Relaxed surfaces of C3Ta2Nb2Sb2 (P-3m1)

Miller indices refer to the conventional cell with roughly a = 3.2 Å, c = 14.8 Å. A slab's termination, or an adsorbate's site, needn't be the most stable one. Unless it was free, the lattice is the bulk crystal's, which may come from another functional.

A (0001) slab (3 C, 2 Nb, 2 Sb and 2 Ta atoms), relaxed in RPBE:
9
Lattice="3.1784 0 0 -1.5892 2.7526 0 0 0 27.3513" pbc="T T F"
Sb 0 1.835 7.42
Nb 0 0 9.865
C 0 1.835 11.076
Ta 1.589 0.918 12.337
C 0 0 13.676
Ta 0 1.835 15.014
C 1.589 0.918 16.276
Nb 0 0 17.487
Sb 1.589 0.918 19.931

A (0001) slab with H added as an adsorbate (12 C, 1 H, 8 Nb, 8 Sb and 8 Ta atoms), relaxed in RPBE with the first 20 atoms held:
37
Lattice="6.3568 0 0 -3.1784 5.5051 0 0 0 27.3513" pbc="T T F"
Sb 0 1.835 6.17
Sb 3.178 1.835 6.17
Sb -1.589 4.588 6.17
Sb 1.589 4.588 6.17
Nb 0 0 8.615
Nb 3.178 0 8.615
Nb -1.589 2.753 8.615
Nb 1.589 2.753 8.615
C 0 1.835 9.826
C 3.178 1.835 9.826
C -1.589 4.588 9.826
C 1.589 4.588 9.826
Ta 1.589 0.918 11.087
Ta 4.768 0.918 11.087
Ta 0 3.67 11.087
Ta 3.178 3.67 11.087
C 0 0 12.426
C 3.178 0 12.426
C -1.589 2.753 12.426
C 1.589 2.753 12.426
Ta -0.01 1.83 13.753
Ta 3.186 1.829 13.752
Ta -1.59 4.587 13.766
Ta 1.588 4.597 13.752
C 1.589 0.905 15.021
C 4.765 0.916 15.036
C -0.011 3.676 15.021
C 3.187 3.675 15.02
Nb 1.59 2.753 16.169
Nb 4.766 2.751 16.251
Nb -0.002 5.504 16.251
Nb 3.176 5.504 16.251
Sb 1.584 0.973 18.647
Sb 0.045 3.638 18.647
Sb 3.117 3.634 18.633
Sb 4.76 0.913 18.729
H -1.554 4.608 19.54

A (0001) slab with H added as an adsorbate (12 C, 1 H, 8 Nb, 8 Sb and 8 Ta atoms), relaxed in RPBE with the first 20 atoms held:
37
Lattice="6.3568 0 0 -3.1784 5.5051 0 0 0 27.3513" pbc="T T F"
Sb 0 1.835 6.17
Sb 3.178 1.835 6.17
Sb -1.589 4.588 6.17
Sb 1.589 4.588 6.17
Nb 0 0 8.615
Nb 3.178 0 8.615
Nb -1.589 2.753 8.615
Nb 1.589 2.753 8.615
C 0 1.835 9.826
C 3.178 1.835 9.826
C -1.589 4.588 9.826
C 1.589 4.588 9.826
Ta 1.589 0.918 11.087
Ta 4.768 0.918 11.087
Ta 0 3.67 11.087
Ta 3.178 3.67 11.087
C 0 0 12.426
C 3.178 0 12.426
C -1.589 2.753 12.426
C 1.589 2.753 12.426
Ta 0 1.841 13.751
Ta 3.178 1.835 13.76
Ta -1.584 4.585 13.751
Ta 1.584 4.585 13.751
C 1.58 0.912 15.019
C 4.776 0.912 15.019
C 0 3.67 15.038
C 3.178 3.68 15.019
Nb 0 0 16.206
Nb 3.178 0.022 16.237
Nb 1.608 2.742 16.237
Nb 4.749 2.742 16.237
H 0 0 18.044
Sb 0 3.67 18.639
Sb 1.701 0.982 18.729
Sb 4.656 0.982 18.729
Sb 3.178 3.541 18.729

A (0001) slab with H added as an adsorbate (12 C, 1 H, 8 Nb, 8 Sb and 8 Ta atoms), relaxed in RPBE with the first 20 atoms held:
37
Lattice="6.3568 0 0 -3.1784 5.5051 0 0 0 27.3513" pbc="T T F"
Sb 0 1.835 6.17
Sb 3.178 1.835 6.17
Sb -1.589 4.588 6.17
Sb 1.589 4.588 6.17
Nb 0 0 8.615
Nb 3.178 0 8.615
Nb -1.589 2.753 8.615
Nb 1.589 2.753 8.615
C 0 1.835 9.826
C 3.178 1.835 9.826
C -1.589 4.588 9.826
C 1.589 4.588 9.826
Ta 1.589 0.918 11.087
Ta 4.768 0.918 11.087
Ta 0 3.67 11.087
Ta 3.178 3.67 11.087
C 0 0 12.426
C 3.178 0 12.426
C -1.589 2.753 12.426
C 1.589 2.753 12.426
Ta 0 1.835 13.736
Ta 3.178 1.837 13.748
Ta -1.591 4.587 13.748
Ta 1.591 4.587 13.748
C 1.586 0.919 15.031
C 4.771 0.919 15.031
C 0 3.667 15.031
C 3.178 3.67 15.017
Nb 3.178 0 16.242
Nb 1.595 2.756 16.242
Nb 4.761 2.756 16.242
Nb 3.178 5.498 16.242
H 0 1.835 16.914
Sb 3.178 3.67 18.684
Sb 1.635 0.891 18.769
Sb 4.721 0.891 18.769
Sb 0 3.723 18.769
